Relaxed structures from a DFT study of a free-standing 1.1 nm thick (100) film of Mo (Im-3m); 7 atomic layers

They can include metastable forms, forms that only their symmetry keeps from distorting, and reference structures, such as a clean host or a free molecule. Many lattices were held, and may come from another functional.

A film (7 Mo atoms), relaxed in PBEsol:
7
Lattice="3.1541 0 0 0 3.1541 0 0 0 24.5" pbc="T T F"
Mo 0 0 7.742
Mo 1.577 1.577 9.111
Mo 0 0 10.697
Mo 1.577 1.577 12.25
Mo 0 0 13.803
Mo 1.577 1.577 15.389
Mo 0 0 16.758

A film (7 Mo atoms), relaxed in r2SCAN:
7
Lattice="3.1541 0 0 0 3.1541 0 0 0 24.5" pbc="T T F"
Mo 0 0 7.679
Mo 1.577 1.577 9.067
Mo 0 0 10.68
Mo 1.577 1.577 12.25
Mo 0 0 13.82
Mo 1.577 1.577 15.433
Mo 0 0 16.821

A film (7 Mo atoms, net moment 1.4 μB), relaxed in r2SCAN:
7
Lattice="3.1541 0 0 0 3.1541 0 0 0 24.5" pbc="T T F"
Mo 0 0 7.674
Mo 1.577 1.577 9.068
Mo 0 0 10.678
Mo 1.577 1.577 12.25
Mo 0 0 13.822
Mo 1.577 1.577 15.432
Mo 0 0 16.826
